Relaxed structures: P63/mmc MnSb(10-11) on P63/mmc Ru(10-10)

2 cells of MnSb(10-11) on 5 of Ru(10-10), with [1-210] along [0001]; the film is strained by +3.5% and −0.5% in the plane and −1.6% along its normal. The learned potential PET-MAD placed the film on the substrate, for up to three pairs of terminations. DFT then relaxed up to 6 Å on each side of the interface, with the rest of the substrate held and the rest of the film rigid, and the same atoms of each slab alone.

The strained slab of P63/mmc MnSb(10-11) alone (16 Mn and 16 Sb atoms), relaxed in r2SCAN+rVV10:
32
Lattice="0 4.2669 0 -13.4958 0 0 0 0 24" pbc="T T F"
Mn -8.162 0.97 6.891
Mn -1.414 3.104 6.891
Sb -10.621 0.97 7.793
Sb -3.874 3.104 7.793
Mn -5.538 0.97 8.238
Mn -12.286 3.104 8.238
Sb -0.584 0.97 8.268
Sb -7.332 3.104 8.268
Mn -3.091 0.97 9.569
Mn -9.838 3.104 9.569
Sb -5.523 0.97 10.978
Sb -12.271 3.104 10.978
Mn -0.615 0.97 11.068
Mn -7.363 3.104 11.068
Sb -9.194 0.97 11.337
Sb -2.446 3.104 11.337
Mn -11.668 0.97 12.622
Mn -4.92 3.104 12.622
Sb -0.64 0.97 13.867
Sb -7.388 3.104 13.867
Mn -9.23 0.97 14.116
Mn -2.483 3.104 14.116
Sb -4.326 0.97 14.364
Sb -11.073 3.104 14.364
Mn -6.793 0.97 15.609
Mn -0.045 3.104 15.609
Sb -9.26 0.97 16.853
Sb -2.512 3.104 16.853
Mn -4.355 0.97 17.102
Mn -11.103 3.104 17.102
Sb -12.946 0.97 17.351
Sb -6.199 3.104 17.351

The interface (16 Mn, 50 Ru and 16 Sb atoms), relaxed in r2SCAN+rVV10:
82
Lattice="0 4.2669 0 -13.4958 0 0 0 0 35.84" pbc="T T F"
Ru -10.796 3.196 6.697
Ru -8.097 3.196 6.697
Ru -5.397 3.196 6.697
Ru -2.698 3.196 6.697
Ru 0.001 3.196 6.697
Ru -12.144 1.063 7.359
Ru -9.445 1.063 7.359
Ru -6.746 1.063 7.359
Ru -4.047 1.063 7.359
Ru -1.348 1.063 7.359
Ru -12.147 3.199 8.883
Ru -9.448 3.199 8.883
Ru -6.749 3.199 8.883
Ru -4.05 3.199 8.883
Ru -1.35 3.199 8.883
Ru -10.797 1.065 9.652
Ru -8.098 1.065 9.652
Ru -5.399 1.065 9.652
Ru -2.699 1.065 9.652
Ru 0 1.065 9.652
Ru -10.797 3.2 11.237
Ru -8.098 3.2 11.237
Ru -5.399 3.2 11.237
Ru -2.7 3.2 11.237
Ru -0.001 3.2 11.237
Ru -12.139 1.066 11.997
Ru -9.451 1.067 12.008
Ru -6.745 1.067 12.004
Ru -4.053 1.065 12.011
Ru -1.354 1.066 11.996
Ru -12.128 3.201 13.571
Ru -9.457 3.2 13.582
Ru -6.736 3.2 13.556
Ru -4.057 3.201 13.605
Ru -1.359 3.195 13.553
Ru -13.483 1.068 14.28
Ru -8.095 1.068 14.312
Ru -2.71 1.069 14.334
Ru -10.799 1.068 14.35
Ru -5.403 1.068 14.36
Ru -8.068 3.201 15.813
Ru -0.005 3.199 15.812
Ru -10.805 3.203 15.856
Ru -5.39 3.202 15.887
Ru -2.709 3.201 15.872
Ru -1.332 1.047 16.503
Ru -6.763 1.064 16.614
Ru -12.173 1.071 16.696
Ru -9.451 1.072 16.669
Ru -4.036 1.071 16.717
Sb -8.931 3.214 18.296
Sb -12.744 3.216 18.412
Mn -4.035 3.229 18.411
Sb -2.273 1.111 18.841
Mn -10.861 1.086 18.876
Sb -5.687 1.098 18.966
Mn -8.209 1.097 20.108
Mn -1.539 3.241 20.315
Sb -10.634 1.106 21.535
Sb -3.994 3.244 21.49
Mn -12.456 3.24 21.57
Mn -5.781 1.109 21.701
Sb -0.766 1.107 21.945
Sb -7.587 3.238 21.911
Mn -3.289 1.111 23.204
Mn -10.051 3.242 23.211
Sb -5.765 1.112 24.445
Sb -12.513 3.245 24.445
Mn -0.86 1.112 24.694
Mn -7.608 3.245 24.694
Sb -9.451 1.112 24.943
Sb -2.703 3.245 24.943
Mn -11.918 1.112 26.187
Mn -5.17 3.245 26.187
Sb -0.89 1.112 27.431
Sb -7.638 3.245 27.431
Mn -9.481 1.112 27.68
Mn -2.733 3.245 27.68
Sb -4.576 1.112 27.929
Sb -11.324 3.245 27.929
Mn -7.043 1.112 29.174
Mn -0.295 3.245 29.174

The strained slab of P63/mmc MnSb(10-11) alone (16 Mn and 16 Sb atoms), relaxed in r2SCAN+rVV10:
32
Lattice="0 4.2669 0 -13.4958 0 0 0 0 24" pbc="T T F"
Sb -2.219 1.795 6.685
Sb -8.967 3.928 6.685
Mn -10.728 1.795 7.029
Mn -3.98 3.928 7.029
Sb -5.635 1.795 7.075
Sb -12.383 3.928 7.075
Mn -8.145 1.795 8.312
Mn -1.397 3.928 8.312
Sb -10.573 1.795 9.752
Mn -5.654 1.795 9.836
Mn -12.402 3.928 9.836
Sb -3.825 3.928 9.752
Sb -0.752 1.795 10.064
Sb -7.5 3.928 10.064
Mn -3.198 1.795 11.43
Mn -9.946 3.928 11.43
Sb -5.686 1.795 12.622
Sb -12.434 3.928 12.622
Mn -0.781 1.795 12.871
Mn -7.529 3.928 12.871
Sb -9.372 1.795 13.12
Sb -2.624 3.928 13.12
Mn -11.839 1.795 14.364
Mn -5.091 3.928 14.364
Sb -0.811 1.795 15.609
Sb -7.559 3.928 15.609
Mn -9.402 1.795 15.858
Mn -2.654 3.928 15.858
Sb -4.497 1.795 16.106
Sb -11.245 3.928 16.106
Mn -6.964 1.795 17.351
Mn -0.216 3.928 17.351
